Relaxed surfaces of InKO2 (P63/mmc)

Miller indices refer to the conventional cell with roughly a = 3.3 Å, c = 12.4 Å. A slab's termination, or an adsorbate's site, needn't be the most stable one. Unless it was free, the lattice is the bulk crystal's, which may come from another functional.

A (10-10) slab (6 In, 6 K and 12 O atoms), relaxed in r2SCAN with the first 8 atoms held:
24
Lattice="3.3054 0 0 0 12.2275 0 0 0 25.102" pbc="T T F"
K 1.653 3.057 11.597
O 1.653 7.251 11.597
O 1.653 11.09 11.597
In 0 0 12.551
In 0 6.114 12.551
O 1.653 1.137 13.505
O 1.653 4.976 13.505
K 1.653 9.171 13.505
K 1.653 9.171 7.712
O 0 7.256 8.756
O 0 11.085 8.756
In 1.653 6.23 9.716
In 1.653 12.111 9.716
O 0 1.062 10.592
O 0 5.052 10.592
K 0 9.171 10.678
K 0 3.057 14.424
O 0 7.176 14.51
O 0 11.166 14.51
In 1.653 0.117 15.386
In 1.653 5.997 15.386
O 0 1.143 16.346
O 0 4.971 16.346
K 1.653 3.057 17.39

A (10-10) slab with CO added as an adsorbate (1 C, 12 In, 12 K and 25 O atoms), relaxed in r2SCAN with the first 32 atoms held:
50
Lattice="6.6109 0 0 0 12.2275 0 0 0 25.102" pbc="T T F"
K 1.653 9.171 6.462
K 4.958 9.171 6.462
O 0 7.256 7.506
O 3.305 7.256 7.506
O 0 11.085 7.506
O 3.305 11.085 7.506
In 1.653 6.23 8.466
In 4.958 6.23 8.466
In 1.653 12.111 8.466
In 4.958 12.111 8.466
O 0 1.062 9.342
O 3.305 1.062 9.342
O 0 5.052 9.342
O 3.305 5.052 9.342
K 0 9.171 9.428
K 3.305 9.171 9.428
K 1.653 3.057 10.347
K 4.958 3.057 10.347
O 1.653 7.251 10.347
O 4.958 7.251 10.347
O 1.653 11.09 10.347
O 4.958 11.09 10.347
In 0 0 11.301
In 3.305 0 11.301
In 0 6.114 11.301
In 3.305 6.114 11.301
O 1.653 1.137 12.255
O 4.958 1.137 12.255
O 1.653 4.976 12.255
O 4.958 4.976 12.255
K 1.653 9.171 12.255
K 4.958 9.171 12.255
K 6.61 3.116 13.205
O 3.303 7.21 13.23
O 6.602 7.215 13.221
O 3.296 11.089 13.194
K 3.282 3.07 13.261
O 6.602 11.229 13.331
In 4.925 0.023 14.062
In 4.937 6.039 14.133
In 1.636 6.064 14.11
In 1.763 0.044 14.18
O 3.474 1.106 15.017
O 3.268 5.068 15.123
O 6.583 5.09 15.114
O 0.112 1.495 15.163
K 4.824 2.996 16.305
O 1.011 12.115 16.326
C 0.318 0.935 16.368
K 1.543 3.71 16.559

A (10-10) slab with CO added as an adsorbate (1 C, 12 In, 12 K and 25 O atoms), relaxed in r2SCAN with the first 32 atoms held:
50
Lattice="6.6109 0 0 0 12.2275 0 0 0 25.102" pbc="T T F"
K 1.653 9.171 6.462
K 4.958 9.171 6.462
O 0 7.256 7.506
O 3.305 7.256 7.506
O 0 11.085 7.506
O 3.305 11.085 7.506
In 1.653 6.23 8.466
In 4.958 6.23 8.466
In 1.653 12.111 8.466
In 4.958 12.111 8.466
O 0 1.062 9.342
O 3.305 1.062 9.342
O 0 5.052 9.342
O 3.305 5.052 9.342
K 0 9.171 9.428
K 3.305 9.171 9.428
K 1.653 3.057 10.347
K 4.958 3.057 10.347
O 1.653 7.251 10.347
O 4.958 7.251 10.347
O 1.653 11.09 10.347
O 4.958 11.09 10.347
In 0 0 11.301
In 3.305 0 11.301
In 0 6.114 11.301
In 3.305 6.114 11.301
O 1.653 1.137 12.255
O 4.958 1.137 12.255
O 1.653 4.976 12.255
O 4.958 4.976 12.255
K 1.653 9.171 12.255
K 4.958 9.171 12.255
K 0 3.052 13.191
K 3.306 3.051 13.193
O 0 7.17 13.262
O 3.305 7.182 13.253
O 0 11.157 13.252
O 3.305 11.156 13.25
In 1.653 0.104 14.132
In 4.958 0.104 14.133
In 1.661 6.003 14.132
In 4.949 6.005 14.132
O 0.001 1.127 15.09
O 3.307 1.121 15.094
O 0.001 4.99 15.108
O 3.305 4.981 15.096
K 1.653 2.998 16.184
K 4.963 3.001 16.184
C 0.02 5.213 17.552
O 6.608 6.326 17.763

A (10-10) slab with CO added as an adsorbate (1 C, 12 In, 12 K and 25 O atoms), relaxed in r2SCAN with the first 32 atoms held:
50
Lattice="6.6109 0 0 0 12.2275 0 0 0 25.102" pbc="T T F"
K 1.653 9.171 6.462
K 4.958 9.171 6.462
O 0 7.256 7.506
O 3.305 7.256 7.506
O 0 11.085 7.506
O 3.305 11.085 7.506
In 1.653 6.23 8.466
In 4.958 6.23 8.466
In 1.653 12.111 8.466
In 4.958 12.111 8.466
O 0 1.062 9.342
O 3.305 1.062 9.342
O 0 5.052 9.342
O 3.305 5.052 9.342
K 0 9.171 9.428
K 3.305 9.171 9.428
K 1.653 3.057 10.347
K 4.958 3.057 10.347
O 1.653 7.251 10.347
O 4.958 7.251 10.347
O 1.653 11.09 10.347
O 4.958 11.09 10.347
In 0 0 11.301
In 3.305 0 11.301
In 0 6.114 11.301
In 3.305 6.114 11.301
O 1.653 1.137 12.255
O 4.958 1.137 12.255
O 1.653 4.976 12.255
O 4.958 4.976 12.255
K 1.653 9.171 12.255
K 4.958 9.171 12.255
K 0 3.061 13.192
K 3.306 3.063 13.189
O 0 7.183 13.254
O 3.305 7.183 13.254
O 0 11.158 13.253
O 3.305 11.171 13.266
In 1.644 0.108 14.131
In 4.967 0.108 14.131
In 1.653 6.008 14.134
In 4.958 6.008 14.133
O 0 1.132 15.096
O 3.305 1.138 15.097
O 0 4.987 15.096
O 3.306 4.983 15.092
K 1.649 3.116 16.193
K 4.964 3.119 16.193
C 3.31 0.346 17.303
O 3.307 1.328 17.897

A (10-10) slab with CO added as an adsorbate (1 C, 12 In, 12 K and 25 O atoms), relaxed in r2SCAN with the first 32 atoms held:
50
Lattice="6.6109 0 0 0 12.2275 0 0 0 25.102" pbc="T T F"
K 1.653 9.171 6.462
K 4.958 9.171 6.462
O 0 7.256 7.506
O 3.305 7.256 7.506
O 0 11.085 7.506
O 3.305 11.085 7.506
In 1.653 6.23 8.466
In 4.958 6.23 8.466
In 1.653 12.111 8.466
In 4.958 12.111 8.466
O 0 1.062 9.342
O 3.305 1.062 9.342
O 0 5.052 9.342
O 3.305 5.052 9.342
K 0 9.171 9.428
K 3.305 9.171 9.428
K 1.653 3.057 10.347
K 4.958 3.057 10.347
O 1.653 7.251 10.347
O 4.958 7.251 10.347
O 1.653 11.09 10.347
O 4.958 11.09 10.347
In 0 0 11.301
In 3.305 0 11.301
In 0 6.114 11.301
In 3.305 6.114 11.301
O 1.653 1.137 12.255
O 4.958 1.137 12.255
O 1.653 4.976 12.255
O 4.958 4.976 12.255
K 1.653 9.171 12.255
K 4.958 9.171 12.255
O 3.302 7.248 13.202
O 6.59 7.264 13.172
O 3.291 11.044 13.152
O 0.02 11.195 13.33
K 3.283 3.079 13.382
K 6.584 3.122 13.449
In 4.957 12.187 14.044
In 1.799 0.041 14.139
In 1.62 6.133 14.065
In 4.906 6.086 14.125
O 3.495 0.927 15
O 6.564 5.282 15.136
O 3.215 5.202 15.18
O 6.062 1.286 15.634
C 0.727 1.243 15.778
O 1.303 1.984 16.616
K 4.018 2.513 16.718
K 1.374 4.6 16.978

A (10-10) slab (12 In, 12 K and 24 O atoms), relaxed in r2SCAN with the first 32 atoms held:
48
Lattice="6.6109 0 0 0 12.2275 0 0 0 25.102" pbc="T T F"
K 1.653 9.171 6.462
K 4.958 9.171 6.462
O 0 7.256 7.506
O 3.305 7.256 7.506
O 0 11.085 7.506
O 3.305 11.085 7.506
In 1.653 6.23 8.466
In 4.958 6.23 8.466
In 1.653 12.111 8.466
In 4.958 12.111 8.466
O 0 1.062 9.342
O 3.305 1.062 9.342
O 0 5.052 9.342
O 3.305 5.052 9.342
K 0 9.171 9.428
K 3.305 9.171 9.428
K 1.653 3.057 10.347
K 4.958 3.057 10.347
O 1.653 7.251 10.347
O 4.958 7.251 10.347
O 1.653 11.09 10.347
O 4.958 11.09 10.347
In 0 0 11.301
In 3.305 0 11.301
In 0 6.114 11.301
In 3.305 6.114 11.301
O 1.653 1.137 12.255
O 4.958 1.137 12.255
O 1.653 4.976 12.255
O 4.958 4.976 12.255
K 1.653 9.171 12.255
K 4.958 9.171 12.255
K 0 3.056 13.178
K 3.305 3.057 13.177
O 0 7.176 13.26
O 3.305 7.176 13.26
O 0 11.164 13.259
O 3.305 11.164 13.259
In 1.652 0.114 14.136
In 4.958 0.113 14.135
In 1.653 5.998 14.136
In 4.958 5.998 14.137
O 3.306 1.139 15.096
O 6.61 1.138 15.097
O 0 4.971 15.097
O 3.305 4.971 15.097
K 1.652 3.055 16.14
K 4.957 3.054 16.14
